Relaxed surfaces of Pd3Bi4 (C2/m)

Miller indices refer to the conventional cell with roughly a = 13.4 Å, b = 4.5 Å, c = 5.7 Å, beta = 105.0°. A slab's termination, or an adsorbate's site, needn't be the most stable one. Unless it was free, the lattice is the bulk crystal's, which may come from another functional.

A (20-1) slab (12 Bi and 9 Pd atoms), relaxed in r2SCAN:
21
Lattice="4.3984 0 0 2.1992 7.5317 0 0 0 29.1789" pbc="T T F"
Bi 4.396 7.238 7.611
Bi 2.196 4.875 8.546
Pd 4.396 0.225 9.237
Pd 4.395 3.194 9.571
Pd 4.394 6.073 10.199
Bi 2.196 1.638 10.31
Bi 2.195 6.601 11.935
Bi 4.398 4.062 12.206
Bi 2.199 1.632 13.792
Pd 2.199 4.53 13.939
Pd 0 0 14.589
Pd 4.399 3.001 15.24
Bi 4.398 5.9 15.387
Bi 2.2 3.469 16.973
Bi 4.403 0.931 17.244
Bi 4.401 5.894 18.869
Pd 2.203 1.458 18.979
Pd 2.202 4.338 19.608
Pd 2.202 7.306 19.942
Bi 4.401 2.657 20.633
Bi 2.202 0.293 21.568

A (001) slab (12 Bi and 9 Pd atoms), relaxed in r2SCAN:
21
Lattice="4.3984 0 0 2.1992 6.6723 0 0 0 29.429" pbc="T T F"
Bi 2.199 2.213 7.351
Pd 4.398 4.003 7.576
Bi 2.199 5.667 7.902
Pd 4.398 1.568 9.09
Bi 4.398 4.202 10.239
Bi 2.199 1.181 10.78
Pd 2.199 5.85 10.803
Bi 2.199 3.835 12.937
Pd 4.398 5.83 12.905
Bi 4.398 0.776 13.672
Pd 4.398 3.382 14.714
Bi 4.398 5.988 15.757
Pd 4.398 0.933 16.524
Bi 2.199 2.929 16.492
Pd 2.199 0.914 18.626
Bi 2.199 5.583 18.649
Bi 4.398 2.562 19.19
Pd 4.398 5.196 20.339
Bi 2.199 1.097 21.527
Pd 4.398 2.761 21.853
Bi 2.199 4.551 22.078

A (10-1) slab (16 Bi and 12 Pd atoms), relaxed in r2SCAN:
28
Lattice="4.3984 0 0 0 12.9507 0 0 0 25.9729" pbc="T T F"
Bi 0 7.241 7.347
Bi 0 2.058 8.104
Pd 2.199 8.749 8.36
Pd 2.199 5.926 8.601
Bi 0 10.138 9.324
Pd 2.199 3.122 9.426
Bi 2.199 0.266 9.895
Bi 0 4.854 9.86
Bi 2.199 7.748 10.835
Pd 0 1.959 10.985
Pd 0 11.971 11.554
Pd 0 9.002 12.001
Bi 2.199 3.168 12.371
Bi 2.199 10.77 12.841
Bi 0 6.3 13.132
Bi 0 0.951 13.602
Pd 2.199 8.068 13.972
Pd 2.199 5.099 14.419
Pd 2.199 2.16 14.988
Bi 0 9.322 15.138
Bi 0 3.853 16.078
Bi 2.199 12.216 16.113
Pd 0 0.997 16.547
Bi 2.199 6.932 16.648
Pd 0 11.144 17.371
Pd 0 8.321 17.612
Bi 2.199 2.061 17.869
Bi 2.199 9.828 18.626

A (11-1) slab (16 Bi and 12 Pd atoms), relaxed in r2SCAN:
28
Lattice="7.0254 0 0 2.9829 6.7246 0 0 0 27.4955" pbc="T T F"
Bi 3.862 2.538 7.41
Bi 4.273 6.236 7.563
Pd 5.952 4.171 8.399
Pd 1.421 2.2 8.625
Pd 3.614 0.218 8.988
Bi 8.72 4.953 9.147
Bi 5.925 1.701 9.685
Bi 5.201 5.105 10.828
Bi 2.516 1.894 11.164
Pd 7.492 6.566 11.749
Pd 2.692 4.639 11.84
Pd 5.103 2.635 12.264
Bi 7.071 0.527 13.018
Bi 7.331 4.09 13.182
Bi 3.596 0.516 14.314
Bi 3.856 4.08 14.478
Pd 5.824 1.971 15.232
Pd 6.418 4.765 15.747
Pd 4.192 6.692 15.656
Bi 1.385 2.712 16.331
Bi 8.709 6.226 16.667
Bi 5.002 2.906 17.811
Bi 5.19 6.378 18.348
Pd 7.312 4.389 18.507
Pd 2.48 2.406 18.87
Pd 4.975 0.435 19.096
Bi 2.611 5.095 19.933
Bi 7.064 2.068 20.086
